Relaxed structures from a DFT study of the L12 Al3Sc(111) / 3.5 F atoms per nm² / L12 Al3Sc(111) junction

They can include metastable forms and reference structures, such as a clean host or a free molecule. Learned potentials proposed many of the starting structures, and made any amorphous part.

One of the parted halves (45 Al, 1 F and 14 Sc atoms), relaxed in r2SCAN with the first 24 atoms held:
60
Lattice="10.0101 0 0 -5.005 8.669 0 0 0 35" pbc="T T F"
Al 1.668 0 6.5
Sc 6.673 0 6.5
Al -0.834 1.445 6.5
Al 4.171 1.445 6.5
Sc 1.668 2.89 6.5
Al 6.673 2.89 6.5
Al -0.834 4.335 6.5
Al 4.171 4.335 6.5
Sc -3.337 5.779 6.5
Al 1.668 5.779 6.5
Al -0.834 7.224 6.5
Al 4.171 7.224 6.5
Sc 3.337 0 8.859
Al 8.342 0 8.859
Al 0.834 1.445 8.859
Al 5.839 1.445 8.859
Sc -1.668 2.89 8.859
Al 3.337 2.89 8.859
Al 0.834 4.335 8.859
Al 5.839 4.335 8.859
Al -1.668 5.779 8.859
Sc 3.337 5.779 8.859
Al -4.171 7.224 8.859
Al 0.834 7.224 8.859
Al 5.001 0.002 11.21
Al 2.504 1.437 11.241
Al 7.514 1.455 11.218
Al -0.002 2.884 11.235
Sc 5.015 2.891 11.245
Al -2.496 4.33 11.24
Al 2.506 4.329 11.224
Sc -0.001 5.774 11.233
Al 5.006 5.783 11.226
Al -2.504 7.227 11.238
Al 2.508 7.21 11.209
Sc 10.009 0 11.258
Sc 1.699 8.651 13.509
Al 4.143 1.402 13.634
Sc 1.658 2.903 13.578
Al 4.144 4.32 13.588
Al 1.613 5.783 13.605
Sc 6.655 5.756 13.594
Al 4.195 7.24 13.631
Al -0.84 7.272 13.612
Al -0.837 1.448 13.656
Al 6.611 2.871 13.688
Al -0.845 4.359 13.655
Al -3.313 8.665 13.752
Al 5.689 1.318 15.857
Sc 3.282 5.771 15.898
Al -1.583 6.021 15.857
Al 0.747 1.424 16.001
Al 3.394 2.865 15.956
Al 0.82 7.186 15.956
Al 5.772 7.232 16.001
Al 8.331 0.003 16.079
Sc 8.235 2.94 16.06
Al 5.67 4.337 16.106
Al 0.761 4.362 16.069
F 6.887 3.876 17.361

One of the parted halves (42 Al, 2 F and 15 Sc atoms), relaxed in r2SCAN with the first 24 atoms held:
59
Lattice="10.0101 0 0 -5.005 8.669 0 0 0 35" pbc="T T F"
Al 2.523 1.408 25.43
Al 7.528 1.408 25.43
Al 0.02 2.853 25.43
Sc 5.025 2.853 25.43
Al -2.482 4.298 25.43
Al 2.523 4.298 25.43
Sc 0.02 5.743 25.43
Al 5.025 5.743 25.43
Al -2.482 7.188 25.43
Al 2.523 7.188 25.43
Sc -4.985 8.633 25.43
Al 0.02 8.633 25.43
Al -0.814 1.408 27.789
Al 4.191 1.408 27.789
Sc 1.689 2.853 27.789
Al 6.694 2.853 27.789
Al -0.814 4.298 27.789
Al 4.191 4.298 27.789
Sc -3.316 5.743 27.789
Al 1.689 5.743 27.789
Al -0.814 7.188 27.789
Al 4.191 7.188 27.789
Al -3.316 8.633 27.789
Sc 1.689 8.633 27.789
F 4.266 1.222 17.183
F -3.203 8.471 17.185
Al 7.698 1.508 18.286
Sc 4.948 2.728 18.335
Al -0.052 3.018 18.34
Al 7.498 4.207 18.34
Al 2.41 4.438 18.344
Al 4.849 5.642 18.285
Al 2.608 7.162 18.339
Sc -4.848 8.633 18.337
Sc -1.62 8.572 18.423
Al -0.822 4.326 20.595
Al 1.663 5.76 20.598
Al -0.81 1.459 20.661
Sc 1.706 2.815 20.658
Al 6.709 2.868 20.674
Al 4.14 4.315 20.661
Sc 6.663 5.763 20.657
Al -0.758 7.087 20.719
Al 4.164 7.177 20.672
Sc 1.681 8.666 20.657
Al 4.218 1.438 20.753
Al -3.361 8.621 20.753
Al 0.852 4.3 23.045
Al 5.86 4.301 23.047
Al -1.65 5.74 23.049
Al 0.854 7.186 23.047
Al 3.351 8.633 23.047
Al 0.846 1.414 23.059
Al 5.864 1.408 23.06
Al 3.353 2.862 23.059
Sc 8.359 2.852 23.059
Sc 3.357 5.745 23.06
Al 5.855 7.183 23.061
Sc -1.654 8.639 23.076

One of the parted halves (51 Al, 3 F and 17 Sc atoms), relaxed in r2SCAN with the first 24 atoms held:
71
Lattice="10.0101 0 0 -5.005 8.669 0 0 0 35" pbc="T T F"
Al 1.668 0 6.5
Sc 6.673 0 6.5
Al -0.834 1.445 6.5
Al 4.171 1.445 6.5
Sc 1.668 2.89 6.5
Al 6.673 2.89 6.5
Al -0.834 4.335 6.5
Al 4.171 4.335 6.5
Sc -3.337 5.779 6.5
Al 1.668 5.779 6.5
Al -0.834 7.224 6.5
Al 4.171 7.224 6.5
Sc 3.337 0 8.859
Al 8.342 0 8.859
Al 0.834 1.445 8.859
Al 5.839 1.445 8.859
Sc -1.668 2.89 8.859
Al 3.337 2.89 8.859
Al 0.834 4.335 8.859
Al 5.839 4.335 8.859
Al -1.668 5.779 8.859
Sc 3.337 5.779 8.859
Al -4.171 7.224 8.859
Al 0.834 7.224 8.859
Al 4.994 0 11.249
Al 2.513 1.431 11.231
Al 7.498 1.436 11.22
Al -0.002 2.892 11.216
Sc 5.003 2.89 11.248
Al -2.5 4.334 11.222
Al 2.504 4.34 11.217
Al 5.007 5.781 11.218
Al -2.492 7.234 11.237
Al 2.495 7.225 11.233
Sc 5.003 8.665 11.241
Sc 0.001 5.785 11.251
Sc 1.668 2.91 13.545
Al 1.709 0.006 13.611
Al -0.821 1.443 13.583
Al 6.66 2.872 13.595
Al 4.165 4.315 13.604
Al -0.826 4.372 13.611
Al 1.651 5.798 13.631
Sc 6.673 5.763 13.565
Al 4.184 7.233 13.615
Sc 1.68 8.667 13.611
Al 4.166 1.417 13.654
Al -0.843 7.251 13.68
Al 0.835 1.513 15.85
Sc 8.322 2.885 15.888
Al 5.842 4.318 15.895
Al -4.152 7.235 15.891
Al 8.39 0.007 15.981
Al 3.313 2.888 15.958
Al 0.784 4.369 15.962
Sc 3.35 5.743 15.964
Al 5.854 1.343 16.064
Al -1.653 5.784 16.064
Al 0.816 7.183 16.116
Sc 3.263 0.042 16.44
Al 5.337 5.927 18.223
Sc 0.558 0.182 18.277
Al 7.691 1.414 18.342
Sc 5.004 2.907 18.281
Al -0.027 3.13 18.348
Al 2.368 4.311 18.29
Al 7.465 4.288 18.29
F 2.594 0.176 18.419
Al 2.995 7.302 18.362
F -1.085 4.387 19.347
F 3.44 3.453 19.495

One of the parted halves (36 Al and 12 Sc atoms), relaxed in r2SCAN with the first 24 atoms held:
48
Lattice="10.0101 0 0 -5.005 8.669 0 0 0 35" pbc="T T F"
Al 2.523 1.408 25.43
Al 7.528 1.408 25.43
Al 0.02 2.853 25.43
Sc 5.025 2.853 25.43
Al -2.482 4.298 25.43
Al 2.523 4.298 25.43
Sc 0.02 5.743 25.43
Al 5.025 5.743 25.43
Al -2.482 7.188 25.43
Al 2.523 7.188 25.43
Sc -4.985 8.633 25.43
Al 0.02 8.633 25.43
Al -0.814 1.408 27.789
Al 4.191 1.408 27.789
Sc 1.689 2.853 27.789
Al 6.694 2.853 27.789
Al -0.814 4.298 27.789
Al 4.191 4.298 27.789
Sc -3.316 5.743 27.789
Al 1.689 5.743 27.789
Al -0.814 7.188 27.789
Al 4.191 7.188 27.789
Al -3.316 8.633 27.789
Sc 1.689 8.633 27.789
Al 4.205 1.435 20.59
Al 9.21 1.382 20.591
Al 6.661 2.853 20.592
Al -0.8 4.324 20.591
Al 4.205 4.273 20.591
Al 1.656 5.743 20.592
Al -0.8 7.162 20.591
Al 4.205 7.214 20.591
Al -3.349 8.633 20.592
Sc 1.687 2.853 20.733
Sc 6.692 5.743 20.733
Sc 1.687 8.633 20.733
Al 0.837 1.38 23.029
Al 5.842 1.437 23.029
Al 3.386 2.853 23.033
Al 0.837 4.326 23.029
Al 5.842 4.27 23.029
Al -1.619 5.743 23.033
Al 0.837 7.159 23.029
Al 5.842 7.216 23.029
Al 3.386 8.633 23.033
Sc 8.361 2.853 23.077
Sc 3.355 5.743 23.077
Sc -1.65 8.633 23.076
